Relaxed point defects in Cd2AgAlS4 (Pmn21)

Each is one defect in a periodic cell, named by the atoms that it adds and removes. Nearby atoms may have rearranged, and its site needn't be the most stable one. Unless it was free, the lattice is the bulk crystal's, which may come from another functional.

One Ag vacancy (Ag7Al8Cd16S32), relaxed in r2SCAN+rVV10:
63
Lattice="8.1147 6.8686 -6.5999 16.2295 0 -13.1999 -16.2295 -13.7373 0" pbc="T T T"
S 12.195 -1.24 -17.554
S 20.269 5.62 -17.554
S 9.999 -4.629 -17.242
S 18.107 2.251 -17.23
Al 8.115 -5.635 -16.505
Cd 10.061 -2.163 -16.544
Al 16.229 1.226 -16.491
Cd 18.22 4.673 -16.38
S 8.115 -5.613 -14.246
S 16.229 1.239 -14.237
S 4.081 -5.952 -13.957
S 10.299 -2.205 -13.99
S 12.197 0.916 -13.958
S 2.132 -9.012 -13.884
Cd 2.045 -11.422 -13.19
Al 4.055 -8.098 -13.219
Cd 6.065 -4.605 -13.164
Cd 10.165 -4.605 -13.164
Al 12.18 -1.219 -13.211
Ag 8.115 -1.094 -13.223
Cd 14.184 2.315 -13.19
S 4.075 -1.249 -10.954
S 12.149 5.628 -10.954
S 0 -7.741 -10.832
S 1.88 -4.646 -10.657
S 8.115 -0.92 -10.702
S -1.884 -11.498 -10.642
S 6.238 -4.618 -10.63
S 9.99 2.21 -10.641
Ag -4.047 -12.657 -9.896
Cd -1.946 -9.031 -9.944
Ag 4.057 -5.781 -9.905
Al 0 -5.696 -9.934
Cd 2.012 -2.232 -9.882
Al 8.115 1.19 -9.865
Cd 10.12 4.628 -9.855
Cd 6.124 -2.195 -9.78
S 0 -5.633 -7.671
S 8.115 1.044 -7.64
S -2.185 -9.073 -7.39
S -4.082 -5.953 -7.358
S 4.033 0.916 -7.357
S -5.944 -9.13 -7.326
S 2.16 -2.229 -7.346
S 5.983 -2.144 -7.284
Cd -6.131 -11.595 -6.607
Al -4.065 -8.088 -6.611
Cd -2.053 -4.656 -6.576
Cd 2.053 -4.656 -6.576
Al 4.06 -1.229 -6.619
Ag 0 -1.072 -6.592
Cd 6.131 2.142 -6.607
Ag 8.115 5.776 -6.6
S -9.995 -11.515 -4.057
S -8.115 -7.769 -4.056
S 0 -0.906 -4.051
S -1.875 -4.659 -4.041
Cd -10.127 -9.1 -3.282
Ag -4.068 -5.789 -3.296
Cd -2.005 -2.241 -3.255
Ag 4.058 1.088 -3.305
S -10.275 -9.097 -0.746
S -2.171 -2.261 -0.726
